Relaxed structures from a DFT study of C on N's site at the coherent twin boundary on (111) in BN (F-43m)

They can include metastable forms and reference structures, such as a clean host or a free molecule. Learned potentials proposed many of the starting structures, and made any amorphous part.

A guest at one site (B192CN191, charge -1), relaxed in r2SCAN:
384
Lattice="7.6573 -4.4209 0 0 8.8419 0 0 0 33.382" pbc="T T T"
N 3.828 -2.211 1.541
N 6.381 -2.211 1.541
N 0 0 1.541
N 2.552 0 1.541
N 5.104 0 1.541
N 1.276 2.21 1.541
N 3.828 2.21 1.541
N 6.381 2.21 1.541
N 0 4.421 1.541
N 2.552 4.42 1.541
N 5.105 4.421 1.541
N 1.276 6.631 1.541
B 5.105 -2.948 2.069
B 1.276 -0.737 2.069
B 3.828 -0.737 2.069
B 6.38 -0.737 2.069
B 0 1.473 2.069
B 2.552 1.473 2.07
B 5.105 1.473 2.069
B 1.276 3.684 2.069
B 3.828 3.684 2.069
B 6.381 3.684 2.069
B 0 5.894 2.069
B 2.552 5.894 2.069
N 5.105 -2.948 3.622
N 1.276 -0.738 3.622
N 3.828 -0.738 3.622
N 6.38 -0.736 3.621
N -0.001 1.474 3.622
N 2.552 1.473 3.622
N 5.105 1.474 3.622
N 1.275 3.684 3.622
N 3.829 3.684 3.622
N 6.382 3.685 3.621
N 0 5.894 3.622
N 2.552 5.893 3.621
B 6.382 -3.684 4.151
B 5.104 -1.474 4.152
B 7.655 -1.473 4.15
B 1.276 0.737 4.153
B 3.828 0.737 4.153
B 6.38 0.737 4.151
B 2.552 2.947 4.153
B 5.106 2.948 4.15
B 1.276 5.156 4.152
B 3.828 5.156 4.152
B 0.001 7.368 4.152
B 2.552 7.366 4.15
N 6.382 -3.683 5.703
N 5.103 -1.474 5.703
N 7.653 -1.472 5.699
N 1.275 0.736 5.702
N 3.829 0.736 5.702
N 6.38 0.738 5.703
N 2.552 2.948 5.702
N 5.109 2.949 5.699
N 1.275 5.156 5.703
N 3.829 5.156 5.703
N 0.001 7.368 5.703
N 2.552 7.363 5.699
B 6.38 -2.209 6.232
B 0.002 0.001 6.234
B 2.552 -0.005 6.234
B 5.102 0.001 6.234
B 7.655 0 6.232
B 1.272 2.212 6.234
B 3.832 2.212 6.234
B 6.382 2.212 6.232
B 2.552 4.418 6.234
B 5.106 4.421 6.232
B 1.277 6.629 6.232
B 3.827 6.629 6.232
N 6.378 -2.209 7.785
N 0.001 0.001 7.786
N 2.552 -0.012 7.77
N 5.103 0.001 7.786
N 7.654 0.001 7.785
N 1.266 2.216 7.77
N 3.839 2.216 7.77
N 6.384 2.212 7.785
N 2.552 4.419 7.786
N 5.108 4.422 7.785
N 1.276 6.627 7.785
N 3.828 6.627 7.785
B 5.105 -2.948 8.315
B 1.282 -0.736 8.319
B 3.822 -0.736 8.319
B 6.378 -0.736 8.316
B 0.004 1.478 8.319
B 2.552 1.473 8.328
B 5.101 1.478 8.319
B 1.274 3.678 8.319
B 3.831 3.678 8.319
B 6.384 3.685 8.316
B 0 5.894 8.315
B 2.552 5.891 8.316
N 5.105 -2.948 9.889
N 7.638 -2.946 9.889
N 3.836 -0.755 9.889
N 6.381 -0.737 9.888
C 2.552 1.473 9.892
N 5.124 1.475 9.889
N 1.265 3.7 9.889
N 3.84 3.7 9.889
N 6.38 3.684 9.888
N 0 5.894 9.889
N 2.552 5.895 9.888
N 1.268 8.087 9.889
B 3.83 -2.21 10.406
B 6.381 -2.213 10.406
B 0.004 0.002 10.404
B 2.552 0.012 10.41
B 5.1 0.002 10.404
B 1.286 2.204 10.41
B 3.818 2.204 10.41
B 6.381 2.208 10.406
B 0.002 4.422 10.406
B 2.552 4.416 10.404
B 5.103 4.422 10.406
B 1.274 6.632 10.406
N 6.379 -2.21 11.98
N 0 0 11.978
N 2.552 -0.012 11.998
N 5.104 0 11.978
N 7.656 0.001 11.98
N 1.266 2.216 11.998
N 3.838 2.216 11.998
N 6.382 2.211 11.98
N 2.552 4.42 11.978
N 5.106 4.422 11.98
N 1.276 6.629 11.98
N 3.829 6.629 11.98
B 6.382 -3.684 12.491
B 2.552 -1.471 12.497
B 5.104 -1.473 12.491
B 1.281 0.739 12.492
B 3.824 0.739 12.492
B 6.38 0.737 12.491
B 0.002 2.946 12.497
B 2.552 2.942 12.492
B 5.102 2.946 12.497
B 1.276 5.156 12.491
B 3.828 5.156 12.491
B 0.001 7.369 12.491
N 6.381 -3.684 14.068
N 5.104 -1.474 14.068
N 7.654 -1.472 14.074
N 1.275 0.736 14.073
N 3.829 0.736 14.073
N 6.38 0.737 14.068
N 2.552 2.948 14.073
N 5.108 2.949 14.074
N 1.276 5.157 14.068
N 3.828 5.157 14.068
N 0 7.368 14.068
N 2.552 7.364 14.074
B 5.105 -2.948 14.579
B 1.277 -0.737 14.581
B 3.828 -0.737 14.581
B 6.38 -0.737 14.581
B 0 1.474 14.581
B 2.552 1.473 14.581
B 5.104 1.474 14.581
B 1.276 3.683 14.581
B 3.828 3.683 14.581
B 6.382 3.684 14.581
B 0 5.894 14.579
B 2.552 5.893 14.581
N 5.105 -2.948 16.155
N 3.828 -0.738 16.157
N 6.38 -0.737 16.157
N -0.001 1.473 16.157
N 2.552 1.473 16.158
N 5.105 1.473 16.157
N 1.276 3.684 16.157
N 3.829 3.684 16.157
N 6.382 3.684 16.157
N 0 5.894 16.155
N 2.552 5.893 16.157
N 1.276 8.104 16.157
B 3.828 -2.211 16.669
B 6.381 -2.211 16.669
B 0 0 16.669
B 2.552 0 16.669
B 5.104 0 16.669
B 1.276 2.21 16.669
B 3.828 2.21 16.669
B 6.381 2.21 16.669
B -0.001 4.421 16.669
B 2.552 4.42 16.669
B 5.105 4.421 16.669
B 1.276 6.631 16.669
N 3.828 -2.211 18.242
N 6.381 -2.211 18.242
N 0 0 18.242
N 2.552 0 18.242
N 5.104 0 18.242
N 1.276 2.21 18.242
N 3.828 2.21 18.242
N 6.381 2.21 18.242
N -0.001 4.421 18.242
N 2.552 4.42 18.242
N 5.105 4.421 18.242
N 1.276 6.631 18.242
B 6.381 -3.684 18.756
B 2.552 -1.474 18.756
B 5.104 -1.474 18.756
B 1.276 0.737 18.756
B 3.828 0.737 18.756
B 6.381 0.737 18.756
B 0 2.947 18.756
B 2.552 2.947 18.756
B 5.105 2.947 18.756
B 1.276 5.157 18.756
B 3.828 5.157 18.756
B 0 7.368 18.756
N 6.381 -3.684 20.327
N 2.552 -1.474 20.327
N 5.105 -1.474 20.327
N 1.276 0.737 20.327
N 3.828 0.737 20.327
N 6.381 0.737 20.327
N 0 2.947 20.327
N 2.552 2.947 20.327
N 5.105 2.947 20.327
N 1.276 5.157 20.327
N 3.828 5.157 20.327
N 0 7.368 20.327
B 5.105 -2.948 20.843
B 1.276 -0.737 20.843
B 3.828 -0.737 20.843
B 6.381 -0.737 20.843
B 0 1.473 20.843
B 2.552 1.473 20.843
B 5.105 1.473 20.843
B 1.276 3.684 20.843
B 3.828 3.684 20.843
B 6.381 3.684 20.843
B 0 5.894 20.843
B 2.552 5.894 20.843
N 5.105 -2.948 22.411
N 1.276 -0.737 22.411
N 3.828 -0.737 22.411
N 6.381 -0.737 22.411
N 0 1.473 22.411
N 2.552 1.473 22.411
N 5.105 1.473 22.411
N 1.276 3.684 22.411
N 3.828 3.684 22.411
N 6.381 3.684 22.411
N 0 5.894 22.411
N 2.552 5.894 22.411
B 3.828 -2.211 22.929
B 6.381 -2.211 22.929
B 0 0 22.929
B 2.552 0 22.929
B 5.105 0 22.929
B 1.276 2.21 22.929
B 3.828 2.21 22.929
B 6.381 2.21 22.929
B 0 4.421 22.929
B 2.552 4.421 22.929
B 5.105 4.421 22.929
B 1.276 6.631 22.929
N 3.828 -2.211 24.494
N 6.381 -2.211 24.494
N 0 0 24.494
N 2.552 0 24.494
N 5.105 0 24.494
N 1.276 2.21 24.494
N 3.828 2.21 24.494
N 6.381 2.21 24.494
N 0 4.421 24.494
N 2.552 4.421 24.494
N 5.105 4.421 24.494
N 1.276 6.631 24.494
B 6.381 -3.684 25.018
B 2.552 -1.474 25.018
B 5.105 -1.474 25.018
B 1.276 0.737 25.018
B 3.828 0.737 25.018
B 6.381 0.737 25.018
B 0 2.947 25.018
B 2.552 2.947 25.018
B 5.105 2.947 25.018
B 1.276 5.157 25.018
B 3.828 5.157 25.018
B 0 7.368 25.018
N 6.381 -3.684 26.594
N 2.552 -1.474 26.594
N 5.105 -1.474 26.594
N 1.276 0.737 26.594
N 3.828 0.737 26.594
N 6.381 0.737 26.594
N 0 2.947 26.594
N 2.552 2.947 26.594
N 5.105 2.947 26.594
N 1.276 5.157 26.594
N 3.828 5.157 26.594
N 0 7.368 26.594
B 3.828 -2.211 27.118
B 6.381 -2.211 27.118
B 0 0 27.118
B 2.552 0 27.118
B 5.105 0 27.118
B 1.276 2.21 27.118
B 3.828 2.21 27.118
B 6.381 2.21 27.118
B 0 4.421 27.118
B 2.552 4.421 27.118
B 5.105 4.421 27.118
B 1.276 6.631 27.118
N 3.828 -2.211 28.678
N 6.381 -2.211 28.678
N 0 0 28.678
N 2.552 0 28.678
N 5.105 0 28.678
N 1.276 2.21 28.678
N 3.828 2.21 28.678
N 6.381 2.21 28.678
N 0 4.421 28.678
N 2.552 4.421 28.678
N 5.105 4.421 28.678
N 1.276 6.631 28.678
B 5.105 -2.948 29.202
B 1.276 -0.737 29.202
B 3.828 -0.737 29.202
B 6.381 -0.737 29.202
B 0 1.473 29.202
B 2.552 1.473 29.202
B 5.105 1.473 29.202
B 1.276 3.684 29.202
B 3.828 3.684 29.202
B 6.381 3.684 29.202
B 0 5.894 29.202
B 2.552 5.894 29.202
N 5.105 -2.948 30.761
N 1.276 -0.737 30.761
N 3.828 -0.737 30.761
N 6.381 -0.737 30.761
N 0 1.473 30.761
N 2.552 1.473 30.761
N 5.105 1.473 30.761
N 1.276 3.684 30.761
N 3.828 3.684 30.761
N 6.381 3.684 30.761
N 0 5.894 30.761
N 2.552 5.894 30.761
B 6.381 -3.684 31.285
B 2.552 -1.474 31.285
B 5.105 -1.474 31.285
B 1.276 0.737 31.285
B 3.828 0.737 31.285
B 6.381 0.737 31.285
B 0 2.947 31.285
B 2.552 2.947 31.285
B 5.105 2.947 31.285
B 1.276 5.157 31.285
B 3.828 5.157 31.285
B 0 7.368 31.285
N 6.381 -3.684 32.842
N 2.552 -1.474 32.842
N 5.105 -1.474 32.842
N 1.276 0.737 32.842
N 3.828 0.737 32.842
N 6.381 0.737 32.842
N 0 2.947 32.842
N 2.552 2.947 32.842
N 5.105 2.947 32.842
N 1.276 5.157 32.842
N 3.828 5.157 32.842
N 0 7.368 32.842
B 3.828 -2.211 33.369
B 6.381 -2.211 33.369
B 0 0 33.368
B 2.552 0 33.369
B 5.104 0 33.368
B 1.276 2.21 33.369
B 3.828 2.21 33.369
B 6.381 2.21 33.369
B 0 4.421 33.369
B 2.552 4.42 33.368
B 5.105 4.421 33.369
B 1.276 6.631 33.369

A guest at one site (B192CN191, charge -1), relaxed in r2SCAN:
384
Lattice="7.6573 -4.4209 0 0 8.8419 0 0 0 33.382" pbc="T T T"
N 3.828 -2.21 1.538
N 6.381 -2.211 1.538
N 0 0 1.539
N 2.553 0 1.538
N 5.105 0 1.539
N 1.277 2.21 1.538
N 3.83 2.211 1.538
N 6.382 2.21 1.538
N 0 4.419 1.538
N 2.553 4.421 1.539
N 5.105 4.421 1.538
N 1.276 6.631 1.538
B 5.104 -2.946 2.067
B 1.276 -0.737 2.069
B 3.828 -0.736 2.068
B 6.381 -0.738 2.068
B 0 1.474 2.069
B 2.554 1.475 2.067
B 5.106 1.474 2.068
B 1.277 3.683 2.068
B 3.83 3.685 2.068
B 6.381 3.684 2.069
B 0 5.893 2.067
B 2.552 5.895 2.068
N 5.101 -2.945 3.615
N 1.277 -0.737 3.619
N 3.828 -0.736 3.62
N 6.381 -0.738 3.62
N 0 1.474 3.619
N 2.557 1.476 3.615
N 5.107 1.474 3.62
N 1.277 3.683 3.62
N 3.83 3.685 3.62
N 6.381 3.684 3.619
N 0 5.89 3.615
N 2.551 5.895 3.62
B 5.103 -1.474 4.149
B 3.83 0.739 4.149
B 6.382 0.735 4.149
B 2.555 2.947 4.149
B 1.276 5.156 4.149
B 3.828 5.159 4.149
B 6.377 -3.682 4.151
B 2.55 -1.472 4.151
B 1.281 0.739 4.151
B 0 2.944 4.151
B 5.108 2.949 4.151
B 0 7.364 4.151
N 6.371 -3.678 5.688
N 2.551 -1.473 5.704
N 5.102 -1.472 5.701
N 1.287 0.743 5.688
N 3.832 0.739 5.701
N 6.382 0.733 5.701
N 0 2.945 5.704
N 2.556 2.949 5.701
N 5.107 2.948 5.704
N 1.276 5.154 5.701
N 3.826 5.16 5.701
N 0 7.356 5.688
B 3.826 -2.209 6.229
B 6.379 -2.216 6.232
B 0 0 6.239
B 2.549 0.005 6.232
B 5.105 0 6.227
B 1.279 2.205 6.232
B 3.832 2.212 6.229
B 6.387 2.212 6.232
B 0 4.417 6.229
B 2.553 4.421 6.227
B 5.109 4.425 6.232
B 1.271 6.632 6.232
N 3.827 -2.209 7.788
N 6.371 -2.194 7.788
C 0 0 7.79
N 2.572 0.001 7.788
N 5.105 0 7.787
N 1.287 2.227 7.788
N 3.831 2.212 7.788
N 6.372 2.193 7.788
N 0 4.419 7.788
N 2.553 4.421 7.787
N 5.085 4.422 7.788
N 1.286 6.614 7.788
B 5.108 -2.949 8.307
B 1.267 -0.731 8.307
B 3.829 -0.733 8.307
B 6.378 -0.738 8.307
B 0 1.463 8.307
B 2.55 1.472 8.307
B 5.108 1.472 8.307
B 1.28 3.683 8.307
B 3.829 3.687 8.307
B 6.391 3.689 8.307
B 0 5.898 8.307
B 2.55 5.893 8.307
N 5.107 -2.949 9.894
N 1.285 -0.742 9.911
N 3.831 -0.738 9.894
N 6.381 -0.734 9.894
N 0 1.484 9.911
N 2.551 1.472 9.894
N 5.103 1.472 9.894
N 1.277 3.687 9.894
N 3.827 3.683 9.894
N 6.373 3.679 9.911
N 0 5.897 9.894
N 2.555 5.893 9.894
B 3.832 -2.212 10.407
B 6.387 -2.211 10.411
B 0 0 10.404
B 2.549 -0.004 10.411
B 5.105 0 10.409
B 1.271 2.21 10.411
B 3.826 2.209 10.407
B 6.379 2.216 10.411
B 0 4.424 10.407
B 2.553 4.421 10.409
B 5.109 4.416 10.411
B 1.279 6.637 10.411
N 3.829 -2.211 11.984
N 6.38 -2.209 11.987
N 0 0 11.989
N 2.555 0.001 11.987
N 5.105 0 11.984
N 1.278 2.212 11.987
N 3.829 2.21 11.984
N 6.381 2.208 11.987
N 0 4.421 11.984
N 2.553 4.421 11.984
N 5.103 4.422 11.987
N 1.277 6.629 11.987
B 6.382 -3.685 12.497
B 2.553 -1.474 12.497
B 5.105 -1.474 12.497
B 1.276 0.736 12.497
B 3.829 0.737 12.497
B 6.381 0.737 12.497
B 0 2.947 12.497
B 2.553 2.947 12.497
B 5.105 2.947 12.497
B 1.276 5.158 12.497
B 3.829 5.158 12.497
B 0 7.369 12.497
N 6.381 -3.684 14.073
N 2.553 -1.474 14.072
N 5.105 -1.473 14.072
N 1.277 0.737 14.073
N 3.83 0.737 14.072
N 6.381 0.736 14.072
N 0 2.947 14.072
N 2.553 2.948 14.072
N 5.105 2.947 14.072
N 1.276 5.157 14.072
N 3.828 5.158 14.072
N 0 7.368 14.073
B 5.105 -2.947 14.585
B 1.276 -0.737 14.585
B 3.829 -0.737 14.585
B 6.381 -0.737 14.585
B 0 1.474 14.585
B 2.553 1.474 14.585
B 5.105 1.474 14.585
B 1.277 3.684 14.585
B 3.829 3.684 14.585
B 6.381 3.684 14.585
B 0 5.894 14.585
B 2.553 5.895 14.585
N 5.105 -2.947 16.158
N 1.277 -0.737 16.158
N 3.829 -0.737 16.158
N 6.381 -0.737 16.158
N 0 1.474 16.158
N 2.553 1.474 16.158
N 5.105 1.474 16.158
N 1.277 3.684 16.158
N 3.829 3.684 16.158
N 6.381 3.684 16.158
N 0 5.894 16.158
N 2.553 5.895 16.158
B 3.829 -2.21 16.672
B 6.381 -2.211 16.672
B 0 0 16.672
B 2.553 0 16.672
B 5.105 0 16.672
B 1.277 2.21 16.672
B 3.829 2.21 16.672
B 6.381 2.21 16.672
B 0 4.421 16.672
B 2.553 4.421 16.672
B 5.105 4.421 16.672
B 1.276 6.631 16.672
N 3.829 -2.21 18.243
N 6.381 -2.211 18.243
N 0 0 18.243
N 2.553 0 18.243
N 5.105 0 18.243
N 1.277 2.21 18.243
N 3.829 2.21 18.243
N 6.381 2.21 18.243
N 0 4.421 18.243
N 2.553 4.421 18.243
N 5.105 4.421 18.243
N 1.276 6.631 18.243
B 6.381 -3.684 18.759
B 2.553 -1.474 18.759
B 5.105 -1.474 18.759
B 1.277 0.737 18.759
B 3.829 0.737 18.759
B 6.381 0.737 18.759
B 0 2.947 18.759
B 2.553 2.947 18.759
B 5.105 2.947 18.759
B 1.277 5.158 18.759
B 3.829 5.158 18.759
B 0 7.368 18.759
N 6.381 -3.684 20.327
N 2.553 -1.474 20.327
N 5.105 -1.474 20.327
N 1.277 0.737 20.327
N 3.829 0.737 20.327
N 6.381 0.737 20.327
N 0 2.947 20.327
N 2.553 2.947 20.327
N 5.105 2.947 20.327
N 1.277 5.158 20.327
N 3.829 5.158 20.327
N 0 7.368 20.327
B 5.105 -2.947 20.845
B 1.277 -0.737 20.845
B 3.829 -0.737 20.845
B 6.381 -0.737 20.845
B 0 1.474 20.845
B 2.553 1.474 20.845
B 5.105 1.474 20.845
B 1.277 3.684 20.845
B 3.829 3.684 20.845
B 6.381 3.684 20.845
B 0 5.895 20.845
B 2.553 5.895 20.845
N 5.105 -2.947 22.411
N 1.277 -0.737 22.411
N 3.829 -0.737 22.411
N 6.381 -0.737 22.411
N 0 1.474 22.411
N 2.553 1.474 22.411
N 5.105 1.474 22.411
N 1.277 3.684 22.411
N 3.829 3.684 22.411
N 6.381 3.684 22.411
N 0 5.895 22.411
N 2.553 5.895 22.411
B 3.829 -2.211 22.93
B 6.381 -2.211 22.93
B 0 0 22.93
B 2.553 0 22.93
B 5.105 0 22.93
B 1.277 2.21 22.93
B 3.829 2.21 22.93
B 6.381 2.21 22.93
B 0 4.421 22.93
B 2.553 4.421 22.93
B 5.105 4.421 22.93
B 1.277 6.631 22.93
N 3.829 -2.211 24.493
N 6.381 -2.211 24.493
N 0 0 24.493
N 2.553 0 24.493
N 5.105 0 24.493
N 1.277 2.21 24.493
N 3.829 2.21 24.493
N 6.381 2.21 24.493
N 0 4.421 24.493
N 2.553 4.421 24.493
N 5.105 4.421 24.493
N 1.277 6.631 24.493
B 6.381 -3.684 25.019
B 2.553 -1.474 25.019
B 5.105 -1.474 25.019
B 1.277 0.737 25.019
B 3.829 0.737 25.019
B 6.381 0.737 25.019
B 0 2.947 25.019
B 2.553 2.947 25.019
B 5.105 2.947 25.019
B 1.277 5.158 25.019
B 3.829 5.158 25.019
B 0 7.368 25.019
N 6.381 -3.684 26.593
N 2.553 -1.474 26.593
N 5.105 -1.474 26.593
N 1.277 0.737 26.593
N 3.829 0.737 26.593
N 6.381 0.737 26.593
N 0 2.947 26.593
N 2.553 2.947 26.593
N 5.105 2.947 26.593
N 1.277 5.158 26.593
N 3.829 5.158 26.593
N 0 7.368 26.593
B 3.829 -2.21 27.119
B 6.381 -2.211 27.119
B 0 0 27.119
B 2.553 0 27.119
B 5.105 0 27.119
B 1.277 2.21 27.119
B 3.829 2.21 27.119
B 6.381 2.21 27.119
B 0 4.421 27.119
B 2.553 4.421 27.119
B 5.105 4.421 27.119
B 1.277 6.631 27.119
N 3.829 -2.21 28.677
N 6.381 -2.211 28.677
N 0 0 28.677
N 2.553 0 28.677
N 5.105 0 28.677
N 1.277 2.21 28.677
N 3.829 2.21 28.677
N 6.381 2.21 28.677
N 0 4.421 28.677
N 2.553 4.421 28.677
N 5.105 4.421 28.677
N 1.277 6.631 28.677
B 5.105 -2.947 29.202
B 1.276 -0.737 29.202
B 3.829 -0.737 29.202
B 6.381 -0.737 29.202
B 0 1.474 29.202
B 2.553 1.474 29.202
B 5.105 1.474 29.202
B 1.277 3.684 29.202
B 3.829 3.684 29.202
B 6.381 3.684 29.202
B 0 5.895 29.202
B 2.553 5.895 29.202
N 5.105 -2.947 30.759
N 1.276 -0.737 30.759
N 3.829 -0.737 30.759
N 6.381 -0.737 30.759
N 0 1.474 30.759
N 2.553 1.474 30.759
N 5.105 1.474 30.759
N 1.277 3.684 30.759
N 3.829 3.684 30.759
N 6.381 3.684 30.759
N 0 5.895 30.759
N 2.553 5.895 30.759
B 6.381 -3.684 31.285
B 2.553 -1.474 31.285
B 5.105 -1.474 31.285
B 1.276 0.737 31.285
B 3.829 0.737 31.285
B 6.381 0.737 31.285
B 0 2.947 31.285
B 2.553 2.947 31.285
B 5.105 2.947 31.285
B 1.277 5.158 31.285
B 3.829 5.158 31.285
B 0 7.368 31.285
N 6.381 -3.684 32.84
N 2.552 -1.474 32.839
N 5.105 -1.474 32.84
N 1.277 0.737 32.84
N 3.829 0.737 32.84
N 6.381 0.737 32.84
N 0 2.947 32.839
N 2.553 2.947 32.84
N 5.105 2.947 32.839
N 1.277 5.158 32.84
N 3.829 5.158 32.84
N 0 7.368 32.84
B 3.828 -2.21 33.367
B 6.381 -2.211 33.368
B 0 0 33.368
B 2.553 0 33.368
B 5.105 0 33.368
B 1.277 2.21 33.368
B 3.83 2.211 33.367
B 6.382 2.21 33.368
B 0 4.42 33.367
B 2.553 4.421 33.368
B 5.105 4.421 33.368
B 1.276 6.631 33.368
